Relaxed structures from a DFT study of P on Te's site at the intrinsic stacking fault on (111) in CdTe (F-43m)

They can include metastable forms and reference structures, such as a clean host or a free molecule. Learned potentials proposed many of the starting structures, and made any amorphous part.

A guest at one site (Cd60PTe59, charge -1), relaxed in r2SCAN:
120
Lattice="13.9106 -8.0313 0 0 16.0625 0 0 0 18.9464" pbc="T T T"
Cd 0 0.001 -0.001
Cd 4.635 0 -0.001
Cd 2.317 4.015 -0.001
Te 6.957 -4.014 2.83
Te 11.604 -4.022 2.839
Te 0 0.001 2.839
Te 4.635 0.001 2.839
Te 9.273 -0.002 2.83
Te 2.318 4.015 2.839
Te 6.942 4.009 2.839
Te 11.589 4.017 2.831
Te 0.001 8.033 2.83
Te 4.634 8.033 2.83
Te 9.273 8.029 2.83
Te 2.318 12.062 2.839
Cd 9.277 -5.354 3.785
Cd 2.318 -1.324 3.825
Cd 6.952 -1.337 3.794
Cd 11.594 -1.341 3.785
Cd 0.011 2.67 3.825
Cd 4.625 2.67 3.826
Cd 9.269 2.677 3.785
Cd 2.318 6.69 3.794
Cd 6.952 6.69 3.785
Cd 11.594 6.694 3.794
Cd 0.001 10.712 3.785
Cd 4.634 10.712 3.785
Te 9.281 -5.359 6.624
Te 6.95 -1.335 6.629
Te 11.6 -1.342 6.624
Te 9.266 2.672 6.624
Te 13.909 2.687 6.624
Te 2.319 6.687 6.629
Te 6.947 6.689 6.624
Te 11.597 6.696 6.629
Te 4.637 10.718 6.624
Te 2.318 -1.282 6.653
Te 0.048 2.65 6.653
Te 4.587 2.649 6.653
Cd 11.616 -6.68 7.592
Cd 4.614 -2.661 7.592
Cd 9.271 -2.676 7.57
Cd 11.592 1.339 7.577
Cd 6.93 1.352 7.592
Cd 0.002 5.328 7.593
Cd 4.635 5.327 7.592
Cd 9.275 5.355 7.57
Cd 2.318 9.368 7.57
Cd 6.955 9.37 7.577
Cd 0.022 13.401 7.592
Cd 2.317 1.338 7.906
Te 11.648 -6.669 10.43
Te 9.275 -2.677 10.415
Te 4.587 -2.639 10.43
P 2.318 1.34 10.418
Te 11.592 1.34 10.422
Te 6.898 1.362 10.43
Te 0.008 5.293 10.43
Te 4.629 5.294 10.43
Te 9.272 5.354 10.415
Te 2.318 9.371 10.415
Te 6.955 9.371 10.422
Te 0.049 13.423 10.43
Cd 9.304 -5.366 11.349
Cd 11.62 -1.358 11.349
Cd 6.938 -1.329 11.324
Cd 2.318 -1.025 11.255
Cd 0.268 2.52 11.255
Cd 4.367 2.522 11.255
Cd 9.241 2.664 11.349
Cd 2.318 6.674 11.324
Cd 6.928 6.673 11.349
Cd 11.609 6.702 11.324
Cd 0.004 10.742 11.349
Cd 4.632 10.742 11.349
Te 2.318 -1.318 14.149
Te 0.018 2.667 14.149
Te 4.617 2.667 14.15
Te 9.28 -5.358 14.203
Te 6.957 -1.339 14.188
Te 11.599 -1.342 14.203
Te 9.266 2.673 14.204
Te 2.318 6.695 14.189
Te 6.947 6.689 14.203
Te 11.589 6.692 14.189
Te -0.001 10.717 14.203
Te 4.637 10.717 14.203
Cd 11.624 -6.686 15.124
Cd 4.615 -2.652 15.123
Cd 9.272 -2.676 15.14
Cd 6.922 1.345 15.123
Cd 11.592 1.339 15.141
Cd 0.01 5.323 15.123
Cd 4.625 5.323 15.124
Cd 9.274 5.355 15.14
Cd 2.318 9.368 15.14
Cd 6.955 9.37 15.14
Cd 0.02 13.411 15.124
Cd 2.317 1.338 15.153
Te 11.596 -6.693 17.978
Te 4.634 -2.672 17.978
Te 9.278 -2.68 17.989
Te 2.317 1.339 18
Te 6.95 1.338 17.978
Te 11.591 1.339 17.989
Te 0.002 5.351 17.978
Te 4.633 5.351 17.978
Te 9.268 5.351 17.989
Te 2.318 9.375 17.989
Te 6.954 9.37 17.988
Te 0.001 13.39 17.978
Cd 6.951 -4.011 18.933
Cd 11.599 -4.02 18.942
Cd 9.267 0.001 18.933
Cd 6.946 4.011 18.942
Cd 11.595 4.02 18.934
Cd 0.001 8.026 18.933
Cd 4.634 8.026 18.933
Cd 9.278 8.032 18.933
Cd 2.318 12.056 18.942

A guest at one site (Cd60PTe59, charge -1), relaxed in r2SCAN:
120
Lattice="13.9106 -8.0313 0 0 16.0625 0 0 0 18.9464" pbc="T T T"
Te 6.954 -4.013 2.829
Te 11.594 -4.016 2.828
Te 0.003 0.003 2.814
Te 4.636 0.002 2.82
Te 9.268 0.003 2.814
Te 2.319 4.015 2.819
Te 6.953 4.015 2.82
Te 11.589 4.015 2.829
Te 0.001 8.03 2.829
Te 4.636 8.026 2.814
Te 9.271 8.03 2.829
Te 2.318 12.049 2.829
Cd 9.273 -5.354 3.776
Cd 2.319 -1.332 3.779
Cd 6.952 -1.331 3.78
Cd 11.586 -1.335 3.772
Cd 0.006 2.676 3.779
Cd 4.636 2.677 3.776
Cd 9.266 2.676 3.78
Cd 2.322 6.687 3.779
Cd 6.95 6.688 3.78
Cd 11.597 6.696 3.773
Cd -0.001 10.708 3.776
Cd 4.636 10.702 3.772
Te 9.273 -5.354 6.62
Te 2.319 -1.329 6.623
Te 6.953 -1.329 6.623
Te 11.591 -1.338 6.617
Te 0.008 2.674 6.623
Te 4.636 2.677 6.613
Te 9.264 2.674 6.624
Te 2.325 6.687 6.623
Te 6.947 6.687 6.623
Te 11.592 6.693 6.617
Te -0.001 10.709 6.62
Te 4.636 10.708 6.617
Cd 11.596 -6.691 7.579
Cd 4.636 -2.675 7.581
Cd 9.269 -2.674 7.579
Cd 2.33 1.346 7.612
Cd 6.942 1.346 7.613
Cd 11.587 1.341 7.579
Cd 4.636 5.34 7.613
Cd 0.001 5.354 7.581
Cd 9.271 5.354 7.582
Cd 2.318 9.365 7.578
Cd 6.954 9.365 7.579
Cd 0.003 13.389 7.579
Te 11.598 -6.688 10.421
Te 4.636 -2.671 10.421
Te 9.265 -2.673 10.421
Te 11.584 1.343 10.421
Te 2.365 1.366 10.444
Te 6.906 1.367 10.445
Te 4.636 5.299 10.445
Te 0.005 5.351 10.421
Te 9.268 5.351 10.422
Te 2.317 9.362 10.421
Te 6.955 9.361 10.421
Te 0.007 13.39 10.421
Cd 9.273 -5.354 11.374
Cd 2.32 -1.311 11.387
Cd 6.952 -1.31 11.387
Cd 11.595 -1.341 11.368
Cd 0.024 2.666 11.386
Cd 9.248 2.665 11.388
Cd 2.341 6.677 11.387
Cd 6.932 6.677 11.388
Cd 11.588 6.691 11.368
Cd -0.001 10.708 11.374
Cd 4.636 10.712 11.368
Cd 4.633 2.677 11.695
Te 9.273 -5.354 14.218
Te 2.326 -1.278 14.225
Te 6.946 -1.279 14.225
Te 11.592 -1.338 14.212
Te 0.055 2.655 14.224
P 4.636 2.677 14.207
Te 9.216 2.655 14.226
Te 2.366 6.655 14.225
Te 6.907 6.656 14.225
Te 11.591 6.692 14.213
Te 0 10.708 14.219
Te 4.636 10.709 14.212
Cd 2.587 1.496 15.041
Cd 6.684 1.493 15.04
Cd 4.637 5.043 15.04
Cd 11.622 -6.679 15.14
Cd 4.635 -2.656 15.12
Cd 9.246 -2.656 15.14
Cd 11.559 1.353 15.14
Cd 0.017 5.344 15.12
Cd 9.256 5.345 15.121
Cd 2.322 9.335 15.14
Cd 6.951 9.336 15.14
Cd 0.027 13.406 15.14
Te 2.328 1.345 17.928
Te 6.943 1.345 17.928
Te 4.636 5.342 17.928
Te 11.593 -6.693 17.989
Te 4.636 -2.664 17.98
Te 9.273 -2.675 17.99
Te 11.59 1.338 17.99
Te 0.01 5.348 17.979
Te 9.262 5.348 17.981
Te 2.319 9.369 17.989
Te 6.953 9.369 17.99
Te -0.001 13.387 17.99
Cd 6.946 -4.01 18.926
Cd 11.6 -4.011 18.926
Cd 0.029 0.017 18.906
Cd 4.636 0.032 18.916
Cd 9.242 0.018 18.906
Cd 2.345 4 18.915
Cd 6.927 4 18.916
Cd 11.583 4.02 18.926
Cd 0 8.022 18.926
Cd 4.636 7.997 18.906
Cd 9.273 8.022 18.926
Cd 2.326 12.052 18.926

A guest at one site (Cd60PTe59, charge -1), relaxed in r2SCAN:
120
Lattice="13.9106 -8.0313 0 0 16.0625 0 0 0 18.9464" pbc="T T T"
Cd 6.953 -4.013 0
Cd 11.595 -4.015 0
Cd 0.003 0.002 0.01
Cd 4.636 0.013 0.041
Cd 9.27 0.002 0.011
Cd 2.33 4.009 0.041
Cd 6.944 4.009 0.041
Cd 11.589 4.016 0
Cd 0.001 8.028 0
Cd 4.636 8.028 0.011
Cd 9.272 8.028 0
Cd 2.32 12.05 0
Te 6.954 -4.01 2.838
Te 11.597 -4.017 2.838
Te 0.012 0.007 2.844
Te 9.261 0.007 2.844
Te 11.586 4.014 2.838
Te 0.004 8.028 2.838
Te 4.637 8.017 2.844
Te 9.27 8.028 2.838
Te 2.319 12.052 2.838
Te 4.637 0.057 2.869
Te 2.367 3.988 2.869
Te 6.906 3.988 2.869
Cd 9.273 -5.354 3.786
Cd 2.348 -1.329 3.802
Cd 6.926 -1.329 3.802
Cd 11.582 -1.332 3.779
Cd 0.022 2.697 3.801
Cd 9.251 2.697 3.802
Cd 2.312 6.664 3.803
Cd 6.962 6.663 3.802
Cd 11.602 6.699 3.779
Cd -0.001 10.709 3.786
Cd 4.637 10.696 3.779
Cd 4.636 2.678 4.115
Te 9.274 -5.354 6.627
Te 2.325 -1.278 6.635
Te 6.947 -1.277 6.635
Te 11.593 -1.34 6.619
Te 0.056 2.654 6.634
P 4.636 2.676 6.622
Te 9.219 2.653 6.635
Te 2.367 6.657 6.636
Te 6.906 6.657 6.635
Te 11.59 6.692 6.62
Te 0 10.708 6.627
Te 4.637 10.711 6.619
Cd 4.637 -2.654 7.53
Cd 2.586 1.494 7.457
Cd 6.687 1.497 7.456
Cd 4.637 5.043 7.455
Cd 0.019 5.343 7.53
Cd 9.253 5.343 7.531
Cd 11.623 -6.681 7.553
Cd 9.247 -2.656 7.553
Cd 11.562 1.349 7.554
Cd 2.324 9.339 7.553
Cd 6.95 9.338 7.554
Cd 0.024 13.406 7.553
Te 11.598 -6.689 10.408
Te 4.636 -2.678 10.394
Te 9.267 -2.673 10.408
Te 2.337 1.35 10.352
Te 6.937 1.349 10.352
Te 11.586 1.343 10.409
Te 4.636 5.335 10.352
Te -0.001 5.355 10.394
Te 9.274 5.355 10.395
Te 2.318 9.363 10.408
Te 6.955 9.363 10.409
Te 0.006 13.39 10.408
Cd 2.328 -1.306 11.332
Cd 6.944 -1.307 11.333
Cd 11.595 -1.34 11.35
Cd 0.032 2.67 11.332
Cd 9.24 2.67 11.332
Cd 2.34 6.668 11.333
Cd 6.932 6.669 11.333
Cd 11.589 6.691 11.35
Cd 4.637 10.712 11.349
Cd 9.274 -5.353 11.35
Cd 4.637 2.679 11.359
Cd 0 10.709 11.351
Te 9.273 -5.354 14.203
Te 2.318 -1.333 14.191
Te 6.954 -1.333 14.192
Te 11.597 -1.341 14.203
Te 0.004 2.675 14.191
Te 4.636 2.677 14.212
Te 9.268 2.675 14.191
Te 2.322 6.69 14.192
Te 6.95 6.69 14.192
Te 11.586 6.69 14.203
Te -0.001 10.709 14.203
Te 4.636 10.715 14.203
Cd 11.597 -6.692 15.148
Cd 9.27 -2.672 15.148
Cd 11.586 1.34 15.148
Cd 2.32 9.365 15.148
Cd 6.952 9.366 15.148
Cd 0.002 13.39 15.148
Cd 4.636 -2.666 15.155
Cd 2.319 1.34 15.16
Cd 6.954 1.34 15.16
Cd 0.009 5.349 15.155
Cd 9.264 5.349 15.155
Cd 4.636 5.353 15.16
Te 4.637 -2.662 18
Te 9.275 -2.675 17.992
Te 2.32 1.34 18
Te 6.953 1.339 18
Te 11.591 1.337 17.992
Te 0.013 5.347 18
Te 9.261 5.347 18
Te 4.637 5.353 18
Te 13.909 5.356 17.992
Te 2.32 9.371 17.992
Te 6.953 9.37 17.992
Te 11.592 9.368 17.992

A guest at one site (Cd60PTe59, charge -1), relaxed in r2SCAN:
120
Lattice="13.9106 -8.0313 0 0 16.0625 0 0 0 18.9464" pbc="T T T"
Te 6.953 -4.013 2.828
Te 11.602 -4.022 2.82
Te 0.008 0.005 2.765
Te 4.625 0.007 2.764
Te 9.27 -0.001 2.828
Te 2.317 4.004 2.765
Te 6.944 4.009 2.82
Te 11.591 4.018 2.828
Te 0.001 8.03 2.828
Te 4.634 8.029 2.828
Te 9.274 8.031 2.828
Te 2.317 12.06 2.819
Cd 6.923 -1.321 3.746
Cd 2.317 6.658 3.746
Cd 11.62 6.71 3.746
Cd 9.28 -5.349 3.764
Cd 2.317 -1.306 3.752
Cd 11.591 -1.348 3.764
Cd 0.027 2.66 3.752
Cd 4.608 2.661 3.752
Cd 9.265 2.681 3.765
Cd 6.954 6.684 3.765
Cd 0.007 10.713 3.764
Cd 4.627 10.713 3.764
Te 9.275 -5.354 6.614
Te 2.317 -1.336 6.604
Te 6.947 -1.334 6.602
Te 11.592 -1.341 6.614
Te 0.001 2.676 6.604
Te 4.634 2.676 6.604
Te 9.27 2.677 6.614
Te 2.317 6.685 6.602
Te 6.953 6.691 6.614
Te 11.597 6.697 6.601
Te 0 10.71 6.614
Te 4.634 10.71 6.614
Cd 11.598 -6.691 7.57
Cd 4.631 -2.671 7.57
Cd 9.265 -2.673 7.562
Cd 2.317 1.339 7.567
Cd 6.947 1.34 7.571
Cd 11.591 1.339 7.566
Cd 0.001 5.348 7.571
Cd 4.633 5.347 7.571
Cd 9.28 5.359 7.563
Cd 2.317 9.361 7.563
Cd 6.954 9.37 7.565
Cd 0.003 13.391 7.57
Te 11.599 -6.689 10.418
Te 4.628 -2.672 10.418
Te 9.268 -2.674 10.412
Te 2.319 1.339 10.41
Te 6.946 1.342 10.419
Te 11.591 1.339 10.414
Te 0 5.345 10.419
Te 4.635 5.345 10.419
Te 9.277 5.357 10.412
Te 2.317 9.364 10.412
Te 6.955 9.37 10.414
Te 0.006 13.391 10.418
Cd 9.277 -5.354 11.372
Cd 2.317 -1.325 11.407
Cd 6.95 -1.336 11.381
Cd 11.593 -1.342 11.372
Cd 0.011 2.67 11.407
Cd 4.626 2.671 11.41
Cd 9.269 2.677 11.372
Cd 2.317 6.688 11.382
Cd 6.953 6.69 11.372
Cd 11.595 6.695 11.381
Cd 0.001 10.712 11.372
Cd 4.634 10.711 11.372
Te 9.277 -5.355 14.215
Te 2.318 -1.283 14.24
Te 6.942 -1.33 14.22
Te 11.594 -1.343 14.215
Te 4.587 2.648 14.243
Te 0.047 2.65 14.24
Te 9.269 2.677 14.215
Te 2.319 6.678 14.221
Te 6.952 6.689 14.215
Te 11.605 6.701 14.22
Te 0.001 10.712 14.215
Te 4.634 10.713 14.215
Cd 11.614 -6.671 15.178
Cd 9.261 -2.671 15.158
Cd 13.903 -2.707 15.178
Cd 11.591 1.338 15.164
Cd 6.932 1.361 15.179
Cd 4.644 5.323 15.178
Cd 9.286 5.361 15.158
Cd 2.318 9.356 15.158
Cd 6.954 9.37 15.163
Cd 0.029 13.394 15.178
Cd 4.607 13.395 15.178
Cd 2.314 1.337 15.484
Te 11.647 -6.715 18.011
Te 9.274 -2.677 17.998
Te 4.627 -2.619 18.01
P 2.318 1.339 17.992
Te 6.898 1.316 18.011
Te 11.592 1.338 18.004
Te 0.046 5.315 18.011
Te 4.589 5.317 18.011
Te 9.272 5.353 17.998
Te 2.318 9.37 17.998
Te 6.955 9.37 18.004
Te 0.008 13.446 18.011
Cd 0.268 0.157 18.824
Cd 4.366 0.153 18.823
Cd 2.318 3.705 18.824
Cd 6.928 -3.995 18.925
Cd 11.609 -4.026 18.908
Cd 9.241 0.014 18.925
Cd 6.936 4.005 18.908
Cd 11.619 4.036 18.925
Cd 0.004 7.996 18.925
Cd 4.632 7.998 18.925
Cd 9.304 8.043 18.925
Cd 2.317 12.068 18.908

A guest at one site (Cd60PTe59, charge -1), relaxed in r2SCAN:
120
Lattice="13.9106 -8.0313 0 0 16.0625 0 0 0 18.9464" pbc="T T T"
Cd 11.585 -4.045 0.017
Cd 4.614 0.021 0.018
Cd 9.273 0.001 0.002
Cd 2.325 3.986 0.018
Cd 11.621 4.025 0.018
Cd 4.636 8.032 0.002
Cd 9.296 8.052 0.017
Cd 2.289 12.057 0.017
Cd 0 0.001 0.326
Te 11.638 -4.052 2.849
Te 6.956 -4.016 2.836
P 0 0.001 2.833
Te 4.579 -0.022 2.85
Te 9.273 0 2.842
Te 2.27 3.979 2.85
Te 6.953 4.015 2.836
Te -0.001 8.034 2.836
Te 4.636 8.032 2.842
Te 9.327 8.01 2.849
Te 2.309 12.107 2.849
Te 11.6 4.076 2.85
Cd 13.909 -5.664 3.663
Cd 9.291 -5.364 3.746
Cd 4.617 2.666 3.745
Cd 11.859 6.85 3.661
Cd -0.001 10.731 3.745
Cd 2.048 14.878 3.666
Cd 11.596 -1.371 3.763
Cd 6.923 -1.324 3.761
Cd 9.299 2.698 3.762
Cd 2.313 6.66 3.762
Cd 6.985 6.705 3.763
Cd 4.61 10.729 3.762
Te 9.285 -5.361 6.605
Te 2.307 -1.332 6.553
Te 6.953 -1.338 6.612
Te 11.593 -1.339 6.613
Te -0.001 2.665 6.552
Te 4.625 2.671 6.604
Te 9.273 2.679 6.613
Te 2.317 6.692 6.612
Te 6.956 6.693 6.613
Te 11.602 6.699 6.55
Te 0 10.722 6.604
Te 4.635 10.71 6.613
Cd 11.62 -6.71 7.546
Cd 4.608 -2.66 7.534
Cd 2.289 1.324 7.544
Cd 0 5.321 7.534
Cd 9.303 5.372 7.534
Cd 13.909 5.388 7.544
Cd 9.273 -2.687 7.554
Cd 6.946 1.344 7.554
Cd 11.6 1.344 7.553
Cd 4.636 5.345 7.554
Cd 2.309 9.375 7.554
Cd 6.963 9.376 7.553
Te 11.593 -6.693 10.402
Te 4.629 -2.673 10.394
Te 9.271 -2.679 10.408
Te 2.317 1.338 10.401
Te 6.953 1.342 10.409
Te 11.595 1.339 10.408
Te -0.001 5.347 10.394
Te 4.638 5.352 10.408
Te 9.28 5.359 10.394
Te 2.315 9.37 10.409
Te 6.956 9.373 10.408
Te -0.001 13.387 10.401
Cd 9.279 -5.357 11.369
Cd 2.313 -1.335 11.365
Cd 6.949 -1.34 11.357
Cd 11.595 -1.342 11.357
Cd 0 2.672 11.365
Cd 4.63 2.674 11.369
Cd 9.275 2.683 11.357
Cd 2.314 6.689 11.357
Cd 6.96 6.692 11.357
Cd 11.596 6.695 11.365
Cd -0.001 10.716 11.369
Cd 4.635 10.715 11.357
Te 9.285 -5.361 14.217
Te 2.315 -1.337 14.211
Te 6.954 -1.341 14.206
Te 11.594 -1.338 14.206
Te -0.001 2.675 14.211
Te 4.624 2.67 14.217
Te 9.271 2.68 14.206
Te 2.315 6.694 14.206
Te 6.956 6.691 14.206
Te 11.594 6.694 14.211
Te -0.001 10.723 14.217
Te 4.638 10.711 14.206
Cd 11.604 -6.7 15.2
Cd 4.632 -2.674 15.171
Cd 9.275 -2.679 15.162
Cd 2.306 1.332 15.2
Cd 6.952 1.339 15.162
Cd 11.593 1.341 15.162
Cd -0.001 5.35 15.171
Cd 4.635 5.352 15.162
Cd 9.277 5.357 15.171
Cd 2.317 9.373 15.162
Cd 6.957 9.37 15.162
Cd -0.001 13.4 15.2
Te 11.64 -6.721 18.029
Te 4.624 -2.67 18.005
Te 9.277 -2.68 18
Te 2.27 1.311 18.029
Te 6.95 1.337 18
Te 11.593 1.344 18
Te 0 5.34 18.005
Te 4.633 5.351 18
Te 9.286 5.361 18.006
Te 2.317 9.375 18
Te 6.959 9.369 18
Te -0.001 13.442 18.029
Cd 6.944 -4.009 18.942
Cd 6.966 4.022 18.942
Cd -0.001 8.019 18.942
